Relaxed structures: amorphous Si17As6Se57Te20

A learned potential made each cell by melting and quenching, and DFT then relaxed it at 0 K.

A cell of the glass, with its volume free (6 As, 57 Se, 17 Si and 20 Te atoms), relaxed in r2SCAN+rVV10:
100
Lattice="14.6063 0 0 0 14.6063 0 0 0 14.6063" pbc="T T T"
Se 12.216 8.294 0.147
Se 9.884 8.61 0.202
Se 1.583 2.434 0.369
Si 2.858 6.227 0.461
Te 11.82 3.832 0.899
Se 8.058 4.974 1.027
Se 3.235 8.377 1.096
Te 6.155 6.703 1.216
Se 11.019 14.599 1.405
Te 12.066 10.377 1.969
Se 6.571 10.372 2.123
Se 0.209 13.832 2.305
Se 11.185 6.091 2.537
Se 2.573 5.413 2.571
As 0.171 5.666 2.644
As 7.777 14.135 2.678
Te 8.709 11.604 2.848
Se 5.461 13.721 2.924
Si 12.631 14.181 2.974
Se 14.263 8.047 3.092
As 9.105 5.337 3.293
Se 3.177 11.38 3.33
Se 6.103 2.858 3.477
Se 9.866 3.08 3.61
Se 2.181 2.158 3.894
As 5.513 11.537 3.933
Se 11.687 12.408 3.964
Si 0.516 0.599 4.102
Se 12.987 1.379 4.348
Si 8.019 2.314 4.633
Se 0.014 4.757 4.841
Se 8.398 0.097 4.974
Si 0.351 8.63 5.194
Se 0.219 10.92 5.19
Si 2.463 10.594 5.325
As 12.69 6.125 5.371
Se 2.603 8.317 5.506
Si 5.525 3.128 5.677
Se 4.117 4.908 5.733
Te 9.693 7.734 5.769
Si 2.556 1.523 6.075
Se 1.267 14.248 6.056
Te 6.965 7.89 6.287
Se 4.742 1.171 6.592
Se 7.586 3.375 6.616
Se 11.945 4.297 6.829
Se 13.725 7.784 6.888
Se 3.769 11.543 7.003
Se 9.878 12.007 7.089
Te 7.367 12.055 7.487
Se 1.724 2.914 7.713
Si 3.382 4.522 7.889
Se 9.871 0.908 8.168
Se 12.965 13.494 8.231
Se 10.092 7.391 8.333
Te 7.167 9.507 8.528
Si 11.296 5.458 8.633
Se 2.202 6.26 8.741
Te 4.177 7.926 8.669
Si 10.708 13.422 8.679
Se 0.711 10.512 8.856
Si 2.495 11.923 8.886
Se 5.261 4.058 9.114
Se 2.185 14.169 9.242
Se 12.047 10.031 9.45
Si 13.538 11.76 9.627
Se 9.643 4.256 9.673
Se 14.252 4.013 9.946
Se 13.086 6.051 9.986
Te 10.788 2.064 10.256
Te 5.79 6.392 10.307
Se 3.855 11.497 10.691
Se 10.058 13.195 10.808
Se 5.451 0.396 10.923
Si 3.534 13.743 11.053
Se 10.32 7.718 11.233
Te 10.381 10.509 11.39
Se 13.951 12.642 11.652
Se 3.133 3.238 11.913
Te 7.255 11.213 11.918
Se 14.021 3.041 12.099
Se 7.204 3.667 12.068
Te 6.339 8.741 12.624
As 13.813 10.494 12.94
Te 9.136 2.568 13.033
Se 2.364 14.141 12.972
Te 11.479 5.182 13.12
Si 6.13 14.594 13.087
Si 1.312 3.799 13.171
Te 9.026 6.678 13.259
Se 8.364 0.096 13.442
Si 3.161 1.597 13.536
Se 1.066 6.028 13.637
Te 3.04 9.803 13.577
Se 5.801 12.434 13.757
Te 12.194 1.26 14.094
Se 4.738 5.32 14.149
Te 12.192 12.013 14.332
Se 0.949 10.973 14.505
Se 5.17 1.414 14.595

A cell of the glass, with its volume free (6 As, 57 Se, 17 Si and 20 Te atoms), relaxed in r2SCAN+rVV10:
100
Lattice="14.8419 0 0 0 14.8419 0 0 0 14.8419" pbc="T T T"
Se 8.222 0.225 0.324
Te 14.625 9.613 0.418
Se 11.334 5.513 0.594
Se 8.159 3.635 0.795
Se 9.503 12.129 0.761
Si 9.917 9.939 1.16
Se 1.284 1.712 1.288
Se 7.994 6.908 1.348
Se 5.106 1.382 1.534
Te 13.25 13.41 1.533
Se 3.966 6.331 1.584
Se 4.481 9.846 1.63
Si 4.869 12.065 1.591
Se 7.852 9.235 1.765
Si 8.883 1.748 1.872
Te 0.016 3.667 2.273
Se 3.048 13.27 2.312
Se 11.122 1.582 2.389
Se 3.277 2.583 2.373
Si 11.131 12.321 2.381
As 10.822 6.495 2.765
Se 11.503 10.096 2.813
Te 2.003 7.145 2.972
Se 6.475 12.969 2.978
Si 4.808 14.546 3.08
Te 2.335 9.91 3.17
Se 13.16 6.327 3.441
Se 7.986 1.276 3.904
Se 9.839 4.63 3.96
Si 10.148 0.565 4.207
Se 10.344 13.126 4.383
Te 13.986 2.739 4.735
Te 6.212 4.256 4.819
Se 14.798 9.43 4.949
As 8.158 6.019 4.985
Se 4.524 0.727 5.091
Se 1.39 1.681 5.4
Te 4.058 11.058 5.393
Se 6.605 10.497 5.473
Te 4.222 5.938 5.64
Se 13.644 13.727 5.632
Si 12.863 6.737 5.663
Se 11.041 8.141 5.897
Se 10.705 1.478 6.19
Se 0.051 7.517 6.361
Te 0.999 11.387 6.713
As 5.106 13.863 6.715
Si 0.353 0.191 6.773
Se 7.574 13.903 6.883
Se 12.247 5.042 7.049
Si 12.213 14.818 7.072
Se 8.558 5.646 7.377
Te 6.896 8.837 7.354
Si 10.624 6.589 7.556
Te 2.975 9.684 7.796
Se 1.923 13.829 7.847
Se 13.708 1.325 8.133
Se 0.833 4.51 8.086
Se 12.835 10.343 8.051
Se 4.456 5.845 8.198
As 3.167 3.812 8.271
Se 10.873 13.549 8.363
Se 4.883 0.571 8.535
Si 7.14 0.297 8.728
As 10.602 9.77 8.851
Se 8.066 2.375 9.057
As 12.637 12.26 9.488
Se 10.951 7.485 9.623
Te 6.016 10.18 9.662
Se 2.015 8.26 9.889
Te 14.793 5.717 10.146
Se 3.454 3.297 10.619
Se 7.848 14.11 10.65
Se 0.692 0.243 10.848
Se 0.69 11.525 10.818
Se 11.087 11.012 10.885
Si 8.08 1.489 11.148
Se 4.074 13.182 11.101
Se 13.071 4.208 11.246
Te 4.803 5.292 11.438
Te 7.945 9.782 11.547
Si 1.714 9.658 11.635
Si 1.844 13.317 11.655
Se 9.866 2.167 12.406
Se 6.355 2.12 12.539
Se 8.758 5.998 12.614
Se 2.951 6.418 12.748
Se 7.038 7.626 12.659
Te 14 0.632 12.888
Te 14.789 8.296 12.9
Se 3.596 9.899 12.933
Si 3.862 12.165 13.131
Te 14.392 3.276 13.25
Si 8.137 2.127 13.917
Se 2.017 13.262 13.928
Se 10.536 8.879 14.085
Te 13.211 11.781 14.2
Se 5.734 12.536 14.365
Si 9.656 6.817 14.564
Se 2.883 5.131 14.721

A cell of the glass, with its volume free (6 As, 57 Se, 17 Si and 20 Te atoms), relaxed in r2SCAN+rVV10:
100
Lattice="14.6716 0 0 0 14.6716 0 0 0 14.6716" pbc="T T T"
Se 3.268 10.686 0.013
Se 11.78 11.597 0.027
Se 2.346 7.083 0.121
Se 7.765 14.616 0.227
Se 5.823 5.59 0.602
Te 13.181 13.655 0.63
Si 4.467 7.407 0.924
Te 9.826 6.823 1.022
As 13.371 10.016 0.967
Si 1.714 5.215 1.263
Si 13.223 3.821 1.565
Se 10.917 0.013 1.756
Se 14.33 5.72 2.141
Se 14.15 1.863 2.365
Te 7.555 6.083 2.416
Se 11.202 3.772 2.635
Si 11.941 1.613 2.948
Se 3.085 4.417 2.888
Se 5.642 12.895 2.853
Se 1.223 10.249 3.039
Se 4.437 8.092 3.096
Se 12.322 9.452 3.082
As 7.502 14.348 3.45
Se 2.481 14.561 3.561
Se 8.083 9.792 3.708
Se 9.471 11.691 3.842
Si 3.651 6.229 4.157
Se 5.958 1.371 4.298
Si 13.989 10.401 4.316
Se 9.389 8.075 4.588
As 4.523 14.058 4.659
Se 13.834 12.624 4.827
Se 2.614 10.656 4.92
Se 11.478 0.884 5.053
Se 5.242 5.01 5.299
Se 1.765 6.772 5.318
As 1.065 0.562 5.428
Te 8.418 13.183 5.644
Se 13.323 4.217 5.659
Se 2.146 2.631 6.073
Si 1.734 8.935 6.121
Se 14.118 9.129 6.235
Te 8.487 2.014 6.259
Se 5.696 8.492 6.287
Si 12.147 2.477 6.554
Te 12.392 12.699 6.969
Si 0.244 3.372 7.09
Si 5.67 6.347 7.098
Se 11.3 6.62 7.094
Te 9.212 7.983 7.202
Se 1.886 13.703 7.206
Se 5.063 11.809 7.356
Te 5.406 0.709 7.723
Se 7.785 5.734 7.675
Se 10.348 2.78 7.91
Se 13.73 1.621 7.969
Si 4.671 9.674 7.961
Se 2.44 9.221 8.277
Te 6.855 3 8.353
Se 0.951 4.959 8.558
As 13.911 11.373 8.718
Se 4.132 6.342 8.774
Se 1.711 0.453 9.034
Se 8.47 11.453 9.069
Te 9.584 13.754 9.063
Te 11.638 10.117 9.244
As 6.185 12.025 9.561
Te 12.04 7.212 9.666
Te 4.254 4.039 9.962
Se 12.151 4.44 10.012
Te 4.056 0.499 10.081
Te 5.847 9.466 10.147
Si 14.353 4.374 10.361
Se 13.912 12.95 10.611
Se 2.885 11.828 11.109
Se 0.193 2.361 11.4
Se 0.316 9.529 11.622
Se 6.937 1.031 11.706
Te 10.229 13.227 11.715
Te 7.311 6.392 11.849
Si 0.691 11.753 11.918
Te 9.369 4.591 12.005
Se 0.437 5.824 11.984
Te 12.37 9.258 12.08
Se 5.23 4.862 12.153
Se 9.339 8.815 12.251
Se 10.674 0.891 12.543
Se 6.245 11.991 12.759
Si 0.144 3.863 13.117
Si 3.952 12.194 13.11
Si 8.571 1.376 13.297
Si 6.195 14.226 13.293
Se 3.968 14.394 13.805
Se 12.709 3.747 14.026
Se 0.884 12.592 14.007
Se 8.726 3.441 14.216
Se 12.751 8.038 14.468
Se 5.272 9.229 14.485
Se 1.787 3.342 14.605
Te 8.94 9.229 14.657

A cell of the glass, with its volume free (6 As, 57 Se, 17 Si and 20 Te atoms), relaxed in r2SCAN+rVV10:
100
Lattice="14.6309 0 0 0 14.6309 0 0 0 14.6309" pbc="T T T"
Te 11.318 0.94 0.027
Se 6.299 2.31 0.072
Te 12.847 13.039 0.265
Si 1.808 4.083 0.496
Te 11.486 9.343 0.484
Si 4.409 10.331 0.498
Se 0.198 10.654 0.518
Te 0.449 0.421 0.609
As 14.177 6.322 0.723
Se 9.267 8.029 0.831
Se 3.76 12.513 0.836
Te 6.089 6.206 1.02
Se 9.024 14.446 1.118
Se 2.419 2.182 1.534
Te 9.57 3.894 1.464
Se 1.745 6.005 1.754
As 10.479 6.352 2.029
Se 4.015 8.939 2.229
Si 14.414 10.707 2.685
Se 14.366 1.368 2.92
Te 12.355 12.233 2.942
Te 6.409 13.56 2.934
Se 5.433 3.956 3.077
Se 13.983 8.55 3.421
Te 12.008 0.659 3.588
Te 6.13 9.821 3.693
Te 11.122 3.356 3.923
Se 1.537 11.534 3.892
Se 9.09 6.154 4.027
Se 10.402 9.624 4.455
Se 4.514 13.339 4.608
Te 5.745 5.893 4.678
Se 8.866 2.385 4.783
Se 8.138 13.551 4.794
Te 5.149 2.139 4.933
Si 12.537 9.069 5.075
Si 10.021 7.62 5.492
Se 1.448 2.579 5.565
As 4.948 11.177 5.559
Se 3.461 5.711 5.773
Si 0.849 10.97 5.994
Te 7.571 11.309 5.987
Se 13.174 10.957 6.178
Si 3.491 3.457 6.284
Se 12.12 7.157 6.268
Se 1.738 8.925 6.581
Se 8.352 7.206 6.983
Se 1.587 12.828 7.129
Te 9.03 2.157 7.314
Se 12.525 2.969 7.255
Si 0.157 3.208 7.328
Se 0.589 5.451 7.351
Te 10.411 13.934 7.352
Se 12.948 13.88 7.615
Se 7.233 4.084 7.925
Se 6.589 0.387 8.337
Se 3.7 3.045 8.55
Si 13.054 1.247 8.686
Si 5.911 2.536 8.861
Si 1.847 9.183 8.875
Se 0.624 1.764 9.063
Se 6.813 8.958 9.124
As 9.033 7.975 9.177
Si 1.611 11.936 9.257
Si 0.299 6.102 9.508
Se 3.504 10.655 9.466
Se 0.02 10.351 9.625
Se 11.244 11.034 9.554
Se 4.766 14.139 9.677
Se 2.246 7.252 9.971
Se 13.002 7.292 9.97
Se 8.773 5.843 10.313
Te 9.798 12.851 10.271
Se 11.607 1.218 10.463
Se 1.372 13.721 10.648
Se 0.109 4.475 11.063
Se 6.854 10.266 11.084
Se 6.066 2.691 11.162
Si 5.375 0.562 11.614
Si 13.439 6.162 11.928
Se 5.473 6.954 12.061
Te 11.452 9.982 12.329
Se 9.729 6.599 12.365
Te 13.319 1.111 12.472
Si 5.569 9.161 12.608
Se 1.218 12.569 12.703
Se 6.959 13.863 12.671
Se 9.946 11.953 12.776
Se 9.546 1.859 12.855
Se 11.569 5.175 12.859
Se 3.62 0.651 13.062
As 3.628 12.855 13.063
Se 3.385 9.695 13.157
Se 3.258 4.393 13.347
Se 14.599 7.568 13.279
Si 7.916 0.815 14.048
Te 7.521 4.508 13.977
As 3.988 6.583 13.991
Se 6.595 10.116 14.43
Se 14.197 4.022 14.564

A cell of the glass, with its volume free (6 As, 57 Se, 17 Si and 20 Te atoms), relaxed in r2SCAN+rVV10:
100
Lattice="14.6513 0 0 0 14.6513 0 0 0 14.6513" pbc="T T T"
Se 11.985 11.514 0.326
Se 8.379 9.478 0.407
Se 2.099 0.538 0.496
Se 3.919 13.705 0.69
Se 5.125 2.65 0.868
Se 6.817 6.002 1.043
Se 10.606 6.83 1.033
Si 13.153 13.333 1.056
As 11.226 4.49 1.426
Si 8.48 7.45 1.528
Se 9.326 3.04 1.733
Te 0.735 3.44 1.836
Si 5.025 0.61 1.947
Se 7.208 14.633 2.027
As 3.419 5.899 2.224
Se 0.429 12.762 2.157
Se 13.914 8.696 2.296
Si 7.909 10.168 2.545
Te 11.908 10.289 2.55
Se 1.005 5.785 2.7
Se 5.813 11.064 2.691
Se 12.128 14.61 2.662
Se 9.139 11.904 3.4
Si 7.058 12.841 3.443
Se 3.899 7.852 3.574
Se 8.172 8.219 3.689
Si 14.018 13.973 3.783
Se 3.955 1.058 3.912
Se 4.268 4.408 3.938
Se 11.636 4.466 3.931
Si 9.601 3.489 3.953
Se 3.175 12.296 4.515
Se 7.848 4.805 4.62
Te 0.277 8.864 4.607
Se 0.44 1.141 4.714
As 11.518 7.602 4.993
Si 4.023 6.258 5.202
Si 4.427 14.003 5.373
Se 9.437 1.823 5.524
Se 13.72 12.489 5.485
Se 6.641 13.444 5.585
Se 13.723 6.9 5.713
Se 13.096 1.471 5.975
Se 11.507 9.869 6.003
Te 3.971 10.605 6.239
Si 7.927 3.336 6.339
Se 2.162 6.038 6.54
Se 5.784 2.615 6.641
Se 5.633 6.622 6.77
Se 10.197 6.735 6.838
Se 7.803 9.69 6.911
Si 13.084 14.053 6.988
Si 9.923 8.96 7.319
Se 3.666 14.601 7.407
Se 10.982 13.743 7.847
Se 2.277 11.442 7.95
Si 3.782 6.388 8.096
As 1.44 9.221 8.146
Se 8.469 4.296 8.348
Se 12.692 4.87 8.319
Te 6.069 0.903 8.482
Se 14.327 13.793 8.896
Te 0.029 3.39 9.008
Te 13.406 7.291 9.174
Se 3.5 8.36 9.228
Si 7.806 9.52 9.214
Se 8.343 2.253 9.472
Se 3.951 4.583 9.496
Se 10.11 9.534 9.521
Se 6.886 11.562 9.734
Si 12.21 13.865 9.768
Se 14.645 9.856 9.942
Se 6.933 7.686 10.105
Te 1.664 4.995 10.545
Se 11.795 1.144 10.934
Te 2.282 0.583 10.963
Te 3.585 11.226 11.249
Te 9.219 6.09 11.438
Se 11.718 12.327 11.373
Te 12.119 7.574 11.608
Se 7.079 4.753 12.108
As 7.461 11.602 12.064
Se 4.206 1.761 12.176
Te 1.616 8.965 12.167
Te 1.609 12.899 12.329
Te 8.279 0.821 12.417
Si 11.694 14.259 12.622
Te 13.117 3.837 12.661
Se 6.462 13.688 12.66
Te 10.403 3.942 12.992
Se 4.182 6.125 13.152
As 6.514 6.719 13.344
Te 5.339 10.491 13.266
Te 13.83 6.406 13.454
Se 0.146 10.301 13.584
Se 13.64 14.57 13.825
Se 1.676 3.828 14.095
Se 9.979 14.533 14.093
Si 3.298 2.22 14.208
Te 3.068 7.997 14.46

A cell of the glass, with its volume free (6 As, 57 Se, 17 Si and 20 Te atoms), relaxed in r2SCAN+rVV10:
100
Lattice="14.6512 0 0 0 14.6512 0 0 0 14.6512" pbc="T T T"
Se 8.402 13.943 0.125
Se 12.269 14.608 0.127
Se 8.255 6.542 0.169
Se 9.254 8.75 0.375
Se 1.254 0.926 0.647
Se 11.138 11.163 0.655
Se 1.243 7.248 1.245
Se 4.701 7.042 1.483
Se 3.384 12.584 1.5
Si 3.227 0.24 1.587
Se 10.642 2.931 1.748
Si 12.271 4.541 1.811
Si 11.662 0.879 2.114
Se 10.89 6.412 2.168
Se 12.726 7.865 2.24
Si 8.345 14.397 2.348
Se 2.385 4.087 2.476
Te 7.257 2.016 2.55
Si 2.831 6.315 2.627
Se 0.532 10.634 2.582
Se 6.759 13.009 3.23
Se 13.527 0.984 3.408
Si 2.357 11.763 3.35
Se 10.334 14.169 3.391
Te 7.22 9.224 3.462
As 4.337 3.181 3.634
Se 3.531 0.897 3.729
Se 13.566 4.666 3.695
Se 9.595 10.093 3.875
Se 3.796 10.301 4.372
Te 7.213 6.679 4.477
Se 13.443 7.907 4.581
Si 14.178 10.044 4.59
Si 12.813 2.763 4.683
Se 12.642 11.705 4.682
Se 2.856 6.937 4.82
Se 6.977 1.837 5.071
Se 10.601 2.816 5.206
Se 1.852 13.082 5.163
Te 6.704 13.867 5.62
As 1.916 4.825 5.691
Se 3.851 3.491 5.999
Si 9.22 10.705 6.068
Si 2.545 11.118 6.108
Se 6.95 10.616 6.395
Se 0.688 9.867 6.599
Se 13.756 2.74 6.752
Se 10.041 12.708 6.761
Te 5.884 6.787 6.904
Se 10.399 8.895 6.897
As 12.296 11.785 7.083
Si 11.551 3.252 7.243
Se 13.488 13.799 7.578
Se 11.337 5.403 7.812
Te 8.449 6.307 8.044
Se 3.791 11.268 7.997
Te 1.746 5.604 8.25
As 3.366 8.884 8.564
Se 2.749 14.194 8.585
Se 10.582 1.78 8.708
Se 7.456 10.795 8.738
Se 1.537 1.52 9.217
Se 7.708 4.223 9.32
Te 11.099 9.397 9.309
Te 7.248 13.205 9.421
Se 3.772 4.705 9.505
Te 12.453 13.629 9.931
As 9.867 3.47 10.266
Te 12.793 6.476 10.302
Se 5.028 8.542 10.306
Se 1.612 9.057 10.254
Si 3.078 2.699 10.435
Te 13.976 3.995 10.559
Se 14.059 11.664 10.558
Si 3.824 14.192 10.602
Se 5 1.505 10.72
Te 9.143 7.805 10.716
Se 5.378 12.628 11.102
Se 8.755 1.728 11.514
Se 8.871 10.311 11.614
Si 3.231 8.427 11.727
Se 10.304 12.954 12.12
Se 14.048 7.789 12.173
Se 2.238 13.877 12.213
Se 2.241 3.046 12.558
Te 12.69 2.823 12.689
Se 2.938 6.365 12.666
Te 6.658 6.926 12.859
As 11.956 10.362 13.144
Te 14.258 11.624 13.063
Te 5.876 4.265 13.188
Si 2.676 1.034 13.527
Te 8.35 3.165 13.565
Se 3.373 9.668 13.651
Te 7.558 10.133 13.768
Se 12.412 8.042 13.851
Si 10.52 13.167 14.316
Se 4.703 0.922 14.624
Te 13.919 4.469 14.581
Si 3.087 7.594 14.603
